Relaxed structures: CuAu(101) on LaAlO3(10−10) (rhombohedral perovskite structure)

The metal film is strained to fit the substrate, and the learned potential PET-MAD placed it. DFT then relaxed the substrate's upper half and the film's two nearest planes, with the rest of the film rigid.

The strained film alone (24 Au and 24 Cu atoms), relaxed in r2SCAN+rVV10:
48
Lattice="-2.028 4.9542 0 -12.1024 -4.9542 0 0 0 29.9189" pbc="T T F"
Au -1.327 0.681 16.616
Au -2.341 3.16 16.619
Au -9.458 -2.647 17.447
Au -10.473 -0.17 17.438
Cu -3.797 1.117 17.439
Cu -4.811 3.595 17.43
Au -5.35 -0.965 17.47
Cu -7.905 -0.564 17.53
Au -6.364 1.514 17.472
Cu -8.921 1.913 17.528
Cu -12.028 -2.253 17.564
Cu -13.041 0.228 17.554
Cu -1.939 1.877 18.927
Cu -2.955 4.355 18.918
Cu -10.121 -1.467 19.79
Cu -5.927 0.244 19.812
Cu -11.132 1.005 19.792
Cu -6.94 2.724 19.813
Au -11.689 -3.559 19.906
Au -7.512 -1.85 19.855
Au -12.706 -1.082 19.906
Au -3.316 -0.13 19.854
Au -8.523 0.629 19.854
Au -4.329 2.344 19.853
Au -9.376 -2.612 22.147
Cu -11.9 -2.199 22.147
Au -5.342 -0.961 22.147
Cu -7.866 -0.548 22.147
Au -10.39 -0.135 22.147
Cu -12.914 0.278 22.147
Au -1.307 0.691 22.147
Cu -3.831 1.104 22.147
Au -6.356 1.516 22.147
Cu -8.88 1.929 22.147
Au -2.321 3.168 22.147
Cu -4.845 3.581 22.147
Au -10.963 -3.262 24.363
Au -6.929 -1.61 24.363
Cu -9.453 -1.197 24.363
Au -11.977 -0.785 24.363
Au -2.895 0.041 24.363
Cu -5.419 0.454 24.363
Au -7.943 0.867 24.363
Cu -10.467 1.28 24.363
Cu -1.384 2.105 24.363
Au -3.909 2.518 24.363
Cu -6.433 2.931 24.363
Cu -2.398 4.582 24.363

The substrate's slab alone (12 Al, 12 La and 36 O atoms), relaxed in r2SCAN+rVV10:
60
Lattice="-2.028 4.9542 0 -12.1024 -4.9542 0 0 0 29.9189" pbc="T T F"
O -9.143 -3.412 5.501
O -4.887 3.45 5.5
La -1.154 -0.43 6.414
La -9.204 1.975 6.414
O -8.427 -0.256 6.62
O -2.165 1.704 6.619
Al -4.099 -1.662 6.667
Al -12.167 0.79 6.667
O -12.676 -0.862 6.94
O -5.618 -0.837 6.939
O -11.534 -3.302 7.311
O -6.52 1.701 7.312
Al -7.066 -0.016 7.87
Al -1.026 2.49 7.869
La -10.05 -1.262 8.011
La -4.028 1.285 8.011
O -3.108 -1.03 8.05
O -11.018 1.033 8.05
O -7.554 -1.738 8.636
O -2.582 3.373 8.636
O -8.498 0.82 8.993
O -1.46 0.888 8.992
O -12.173 -1.861 9.473
O -5.961 0.223 9.473
La -11.146 -4.558 9.594
Al -2.006 -0.817 9.596
Al -10.082 1.654 9.596
La -7.12 2.866 9.595
O -9.612 -2.408 10.194
O -4.518 2.408 10.194
O -3.478 -0.042 10.493
O -10.588 0.069 10.493
Al -11.103 -1.662 11.062
La -8.02 -0.386 11.054
Al -5.059 0.831 11.062
La -1.965 2.083 11.053
O -7.15 -2.687 11.174
O -2.959 4.333 11.173
O -11.653 -3.367 11.652
O -6.646 1.661 11.652
O -12.552 -0.893 12.02
O -5.552 -0.734 12.02
O -9.999 -1.465 12.611
O -4.133 1.465 12.611
La -3.062 -1.208 12.652
La -11.11 1.191 12.652
Al -6.045 -2.458 12.781
Al -14.113 -0.01 12.78
O -8.625 0.779 13.334
O -1.579 0.828 13.333
O -7.489 -1.632 13.719
O -2.461 3.343 13.719
O -10.955 -4.175 14.036
Al -9.012 -0.812 13.984
Al -2.971 1.691 13.984
O -6.715 2.725 14.036
La -11.957 -2.044 14.245
La -5.935 0.505 14.245
O -10.257 -0.946 15.145
O -3.952 0.912 15.144

The strained film alone (24 Au and 24 Cu atoms), relaxed in r2SCAN+rVV10:
48
Lattice="-2.028 4.9542 0 -12.1024 -4.9542 0 0 0 29.9189" pbc="T T F"
Au -10.346 -1.462 16.897
Au -6.312 0.189 16.897
Au -11.36 1.015 16.897
Au -2.278 1.841 16.897
Au -7.326 2.666 16.897
Au -3.292 4.318 16.897
Cu -11.863 -3.529 17.141
Cu -7.829 -1.878 17.141
Cu -12.877 -1.052 17.141
Cu -3.795 -0.226 17.141
Cu -8.843 0.6 17.141
Cu -4.809 2.251 17.141
Cu -9.547 -2.581 19.265
Cu -5.513 -0.93 19.265
Cu -10.561 -0.104 19.265
Cu -1.479 0.722 19.265
Cu -6.527 1.547 19.265
Cu -2.493 3.199 19.265
Au -12.071 -2.168 19.464
Au -8.037 -0.517 19.464
Au -13.085 0.309 19.464
Au -4.003 1.135 19.464
Au -9.051 1.96 19.464
Au -5.017 3.612 19.464
Cu -11.387 -3.333 21.727
Cu -7.353 -1.682 21.727
Au -9.877 -1.269 21.727
Cu -12.401 -0.856 21.727
Cu -3.319 -0.03 21.727
Au -5.843 0.383 21.727
Cu -8.367 0.796 21.727
Au -10.891 1.208 21.727
Au -1.809 2.034 21.727
Cu -4.333 2.447 21.727
Au -6.857 2.86 21.727
Au -2.823 4.511 21.727
Cu -8.94 -2.331 23.943
Au -11.464 -1.918 23.943
Cu -4.906 -0.68 23.943
Au -7.43 -0.267 23.943
Cu -9.954 0.146 23.943
Au -12.478 0.559 23.943
Cu -0.872 0.972 23.943
Au -3.396 1.384 23.943
Cu -5.92 1.797 23.943
Au -8.444 2.21 23.943
Cu -1.886 3.449 23.943
Au -4.41 3.861 23.943
